Relaxed structures from a DFT study of these cases:
- Ta (Im-3m)
- pseudomorphic Ta on Mg(0001)

They can include metastable forms and reference structures, such as a clean host or a free molecule. Learned potentials proposed many of the starting structures, and made any amorphous part.

Whole layers (Mg8Ta, net moment 1.4 μB), relaxed in r2SCAN+rVV10 with the first 2 atoms held:
9
Lattice="3.1768 0 0 1.5884 2.7512 0 0 0 40" pbc="T T F"
Mg 0 0 2
Mg 3.177 1.834 4.57
Mg 0 0 7.129
Mg 3.177 1.834 9.681
Mg 0 0 12.235
Mg 3.177 1.834 14.784
Mg 0 0 17.342
Mg 3.177 1.834 19.941
Ta 0 0 22.296

Whole layers (Mg8Ta, net moment 1.5 μB), relaxed in r2SCAN+rVV10 with the first 2 atoms held:
9
Lattice="3.1768 0 0 1.5884 2.7512 0 0 0 40" pbc="T T F"
Mg 0 0 2
Mg 3.177 1.834 4.57
Mg 1.588 2.751 7.129
Mg 3.177 1.833 9.681
Mg 1.588 2.75 12.235
Mg 3.177 1.832 14.786
Mg 1.588 2.749 17.347
Mg 3.177 1.832 19.971
Ta 1.588 0.915 22.344

Whole layers (Mg8Ta, net moment 0.7 μB), relaxed in PBEsol with the first 2 atoms held:
9
Lattice="3.1762 0 0 1.5881 2.7507 0 0 0 39.9924" pbc="T T F"
Mg 0 0 2
Mg 3.176 1.834 4.569
Mg 0 0 7.132
Mg 3.176 1.834 9.687
Mg 0 0 12.244
Mg 3.176 1.834 14.792
Mg 0 0 17.352
Mg 3.176 1.834 19.958
Ta 0 0 22.292

Whole layers (Mg8Ta, net moment 0.7 μB), relaxed in rev-vdW-DF2 with the first 2 atoms held:
9
Lattice="3.1893 0 0 1.5946 2.762 0 0 0 40.1572" pbc="T T F"
Mg 0 0 2.008
Mg 3.189 1.841 4.588
Mg 0 0 7.164
Mg 3.189 1.841 9.731
Mg 0 0 12.3
Mg 3.189 1.841 14.858
Mg 0 0 17.43
Mg 3.189 1.841 20.045
Ta 0 0 22.388

Whole layers (Mg8Ta, net moment 1 μB), relaxed in RPBE with the first 2 atoms held:
9
Lattice="3.2301 0 0 1.6151 2.7973 0 0 0 40.6712" pbc="T T F"
Mg 0 0 2.034
Mg 3.23 1.865 4.647
Mg 0 0 7.255
Mg 3.23 1.865 9.855
Mg 0 0 12.456
Mg 3.23 1.865 15.046
Mg 0 0 17.651
Mg 3.23 1.865 20.296
Ta 0 0 22.672

Whole layers (Mg8Ta2, net moment 1.2 μB), relaxed in r2SCAN+rVV10 with the first 2 atoms held:
10
Lattice="3.1768 0 0 1.5884 2.7512 0 0 0 40" pbc="T T F"
Mg 0 0 2
Mg 3.177 1.834 4.57
Mg 1.588 2.749 7.134
Mg 3.177 1.829 9.692
Mg 1.588 2.744 12.257
Mg 3.177 1.828 14.815
Mg 1.588 2.748 17.38
Mg 3.177 1.834 19.97
Ta 3.177 0.001 22.469
Ta 1.588 0.918 24.438

Whole layers (Mg8Ta2, net moment 1.3 μB), relaxed in r2SCAN+rVV10 with the first 2 atoms held:
10
Lattice="3.1768 0 0 1.5884 2.7512 0 0 0 40" pbc="T T F"
Mg 0 0 2
Mg 3.177 1.834 4.57
Mg 0 0 7.134
Mg 3.177 1.834 9.692
Mg 0 0 12.256
Mg 3.177 1.834 14.815
Mg 0 0 17.378
Mg 3.177 1.834 19.96
Ta 0 0 22.469
Ta 3.177 1.834 24.434

Whole layers (Mg8Ta2, net moment 0.9 μB), relaxed in r2SCAN+rVV10 with the first 2 atoms held:
10
Lattice="3.1768 0 0 1.5884 2.7512 0 0 0 40" pbc="T T F"
Mg 0 0 2
Mg 3.177 1.834 4.57
Mg 0.003 0.001 7.132
Mg 3.183 1.837 9.686
Mg 0.008 0.004 12.244
Mg 3.184 1.837 14.793
Mg 0.007 0.003 17.34
Mg 3.172 1.83 19.903
Ta 0.03 0.016 22.356
Ta 2.396 1.381 24.482

Whole layers (Mg8Ta2), relaxed in PBEsol with the first 2 atoms held:
10
Lattice="3.1762 0 0 1.5881 2.7507 0 0 0 39.9924" pbc="T T F"
Mg 0 0 2
Mg 3.176 1.834 4.569
Mg 0 0 7.14
Mg 3.176 1.833 9.704
Mg 1.588 2.75 12.273
Mg 3.174 1.832 14.832
Mg 4.761 2.748 17.39
Mg 3.165 1.827 19.966
Ta 0.018 0.01 22.403
Ta 2.383 1.375 24.509

Whole layers (Mg8Ta2), relaxed in rev-vdW-DF2 with the first 2 atoms held:
10
Lattice="3.1893 0 0 1.5946 2.762 0 0 0 40.1572" pbc="T T F"
Mg 0 0 2.008
Mg 3.189 1.841 4.588
Mg 0.001 0 7.172
Mg 3.19 1.842 9.749
Mg 0.001 0.001 12.33
Mg 3.189 1.841 14.901
Mg 4.782 2.761 17.469
Mg 3.18 1.836 20.05
Ta 0.017 0.01 22.499
Ta 2.392 1.381 24.621

Whole layers (Mg8Ta2), relaxed in RPBE with the first 2 atoms held:
10
Lattice="3.2301 0 0 1.6151 2.7973 0 0 0 40.6712" pbc="T T F"
Mg 0 0 2.034
Mg 3.23 1.865 4.647
Mg 0 0 7.263
Mg 3.229 1.865 9.871
Mg 4.844 2.797 12.483
Mg 3.228 1.864 15.085
Mg 4.842 2.796 17.686
Mg 3.22 1.859 20.304
Ta 0.014 0.009 22.793
Ta 2.419 1.397 24.933

Whole layers (Mg8Ta3, net moment 0.6 μB), relaxed in r2SCAN+rVV10 with the first 2 atoms held:
11
Lattice="3.1768 0 0 1.5884 2.7512 0 0 0 40" pbc="T T F"
Mg 0 0 2
Mg 3.177 1.834 4.57
Mg 0 0 7.131
Mg 3.177 1.834 9.685
Mg 0 0 12.242
Mg 3.177 1.835 14.792
Mg 3.177 0.001 17.346
Mg 3.177 1.837 19.925
Ta 3.177 0.002 22.369
Ta 1.588 0.92 24.479
Ta 3.177 1.837 26.512

Whole layers (Mg8Ta3, net moment 0.6 μB), relaxed in r2SCAN+rVV10 with the first 2 atoms held:
11
Lattice="3.1768 0 0 1.5884 2.7512 0 0 0 40" pbc="T T F"
Mg 0 0 2
Mg 3.177 1.834 4.57
Mg 0 0 7.129
Mg 3.177 1.834 9.68
Mg 0 0 12.234
Mg 3.177 1.835 14.781
Mg 3.177 0.002 17.33
Mg 3.177 1.837 19.896
Ta 3.177 0.004 22.339
Ta 1.588 0.921 24.469
Ta 3.177 0.004 26.485

Whole layers (Mg8Ta3, net moment 0.8 μB), relaxed in r2SCAN+rVV10 with the first 2 atoms held:
11
Lattice="3.1768 0 0 1.5884 2.7512 0 0 0 40" pbc="T T F"
Mg 0 0 2
Mg 3.177 1.834 4.57
Mg 1.59 2.751 7.13
Mg 3.179 1.833 9.682
Mg 1.593 2.751 12.236
Mg 3.184 1.835 14.782
Mg 0.006 0 17.326
Mg 3.179 1.832 19.884
Ta 0.007 0.001 22.321
Ta 2.354 1.357 24.535
Ta 4.722 2.725 26.685

Whole layers (Mg8Ta3), relaxed in PBEsol with the first 2 atoms held:
11
Lattice="3.1762 0 0 1.5881 2.7507 0 0 0 39.9924" pbc="T T F"
Mg 0 0 2
Mg 3.176 1.834 4.569
Mg 0.001 0.001 7.132
Mg 3.179 1.835 9.688
Mg 0.004 0.002 12.245
Mg 3.182 1.837 14.792
Mg 0.001 0.001 17.34
Mg 3.171 1.831 19.902
Ta 4.761 2.749 22.317
Ta 2.347 1.355 24.5
Ta 4.713 2.721 26.626

Whole layers (Mg8Ta3), relaxed in rev-vdW-DF2 with the first 2 atoms held:
11
Lattice="3.1893 0 0 1.5946 2.762 0 0 0 40.1572" pbc="T T F"
Mg 0 0 2.008
Mg 3.189 1.841 4.588
Mg 0.002 0.001 7.164
Mg 3.193 1.843 9.731
Mg 0.005 0.003 12.3
Mg 3.197 1.846 14.856
Mg 0.004 0.002 17.413
Mg 3.191 1.842 19.979
Ta 0.004 0.002 22.405
Ta 2.365 1.365 24.609
Ta 4.743 2.739 26.753

Whole layers (Mg8Ta3, net moment 0.3 μB), relaxed in RPBE with the first 2 atoms held:
11
Lattice="3.2301 0 0 1.6151 2.7973 0 0 0 40.6712" pbc="T T F"
Mg 0 0 2.034
Mg 3.23 1.865 4.647
Mg 0.002 0.001 7.256
Mg 3.233 1.867 9.855
Mg 0.005 0.003 12.457
Mg 3.238 1.869 15.046
Mg 0.005 0.003 17.636
Mg 3.234 1.867 20.239
Ta 0.007 0.004 22.706
Ta 2.398 1.385 24.939
Ta 4.806 2.775 27.111

Whole layers (Mg8Ta, net moment 0.4 μB), relaxed in r2SCAN+rVV10 with the first 2 atoms held:
9
Lattice="3.1768 0 0 1.5884 2.7512 0 0 0 40" pbc="T T F"
Mg 0 0 2
Mg 3.177 1.834 4.57
Mg 0 0 7.13
Mg 3.177 1.834 9.691
Mg 0 0 12.241
Mg 3.177 1.834 14.791
Mg 0 0 17.362
Ta 3.177 1.834 19.778
Mg 0 0 22.11

Whole layers (Mg8Ta, net moment 0.3 μB), relaxed in r2SCAN+rVV10 with the first 2 atoms held:
9
Lattice="3.1768 0 0 1.5884 2.7512 0 0 0 40" pbc="T T F"
Mg 0 0 2
Mg 3.177 1.834 4.57
Mg 0 0 7.128
Mg 3.177 1.834 9.687
Mg 0 0 12.239
Mg 3.177 1.834 14.793
Mg 1.588 2.751 17.37
Ta 3.177 1.833 19.775
Mg 1.588 0.917 22.1

Whole layers (Mg8Ta), relaxed in PBEsol with the first 2 atoms held:
9
Lattice="3.1762 0 0 1.5881 2.7507 0 0 0 39.9924" pbc="T T F"
Mg 0 0 2
Mg 3.176 1.834 4.569
Mg 0 0 7.132
Mg 3.176 1.834 9.692
Mg 0 0 12.245
Mg 3.176 1.834 14.796
Mg 0 0.001 17.369
Ta 3.176 1.834 19.754
Mg 1.588 0.918 22.072

Whole layers (Mg8Ta), relaxed in rev-vdW-DF2 with the first 2 atoms held:
9
Lattice="3.1893 0 0 1.5946 2.762 0 0 0 40.1572" pbc="T T F"
Mg 0 0 2.008
Mg 3.189 1.841 4.588
Mg 0 0 7.163
Mg 3.189 1.841 9.733
Mg 0 0 12.296
Mg 3.189 1.841 14.856
Mg 0 0 17.432
Ta 3.189 1.841 19.828
Mg 1.595 0.921 22.162

Whole layers (Mg8Ta), relaxed in RPBE with the first 2 atoms held:
9
Lattice="3.2301 0 0 1.6151 2.7973 0 0 0 40.6712" pbc="T T F"
Mg 0 0 2.034
Mg 3.23 1.865 4.647
Mg 0 0 7.254
Mg 3.23 1.865 9.858
Mg 0 0 12.453
Mg 3.23 1.865 15.047
Mg 0 0 17.665
Ta 3.23 1.865 20.093
Mg 1.615 0.932 22.442
